Relaxed point defects in ThNC (C2/m)

Each is one defect in a periodic cell, named by the atoms that it adds and removes. Nearby atoms may have rearranged, and its site needn't be the most stable one. Unless it was free, the lattice is the bulk crystal's, which may come from another functional.

One N vacancy (C24N23Th24), relaxed in r2SCAN:
71
Lattice="4.1608 5.9484 -7.2938 -4.1608 5.9484 7.2938 9.8482 -17.8453 7.4074" pbc="T T T"
Th 6.192 1.996 -5.074
N 2.678 3.957 -2.719
Th 1.463 1.968 -2.174
Th 1.455 5.948 -2.176
Th 4.982 0 -2.134
C 7.338 -4.139 -0.509
C 3.932 -1.998 -0.461
C 3.932 1.998 -0.461
C 6.642 -3.902 0.517
C 3.098 -1.99 0.487
C 3.098 1.99 0.487
C 3.198 5.948 0.516
C 13.612 -11.897 0.627
C 10.204 -5.948 0.607
C 6.66 0 0.566
C -0.278 3.936 0.57
C -0.278 7.961 0.57
Th 2.021 0 1.995
Th 9.04 -7.926 2.233
Th 5.539 -5.948 2.214
Th 9.04 -3.971 2.233
Th 5.519 -1.992 2.196
Th 5.519 1.992 2.196
Th 2.031 3.953 2.22
Th 12.542 -9.929 2.315
N 7.831 -9.913 2.794
N 7.824 -5.948 2.796
N 4.323 -3.971 2.786
N 7.831 -1.984 2.794
N 0.884 -1.887 2.849
N 4.225 0 2.816
N 0.884 1.887 2.849
N 4.323 3.971 2.786
N 0.857 5.948 2.774
N 11.346 -11.897 2.875
N 11.354 -7.936 2.851
N 9.023 -11.897 4.615
N 5.529 -9.906 4.58
N 9.022 -7.925 4.613
N 5.507 -5.948 4.59
N 2.009 -3.956 4.589
N 5.529 -1.991 4.58
N -1.483 1.991 4.575
N 2.009 3.956 4.589
N -1.476 5.948 4.563
Th -2.698 3.981 5.12
Th 7.829 -9.908 5.164
Th 4.329 -7.932 5.161
Th 7.821 -5.948 5.181
Th 4.329 -3.965 5.161
Th 0.765 -2.089 5.189
Th 4.454 0 5.179
Th 0.765 2.089 5.189
C 6.678 -11.897 6.813
C 6.664 -7.933 6.82
C 3.193 -5.948 6.812
C 6.664 -3.964 6.82
C 3.177 -1.809 6.785
C -0.278 0 6.759
C -3.821 5.948 6.783
C 10.138 -13.874 6.86
C 10.138 -9.92 6.86
C 2.481 -2.046 7.811
C 6.052 -7.932 7.915
C 6.052 -3.965 7.915
Th 4.874 -5.948 9.54
Th 8.386 -11.897 9.595
Th 8.381 -7.917 9.609
N 7.193 -9.909 10.145
N 4.861 -9.92 11.907
Th 3.669 -7.938 12.458
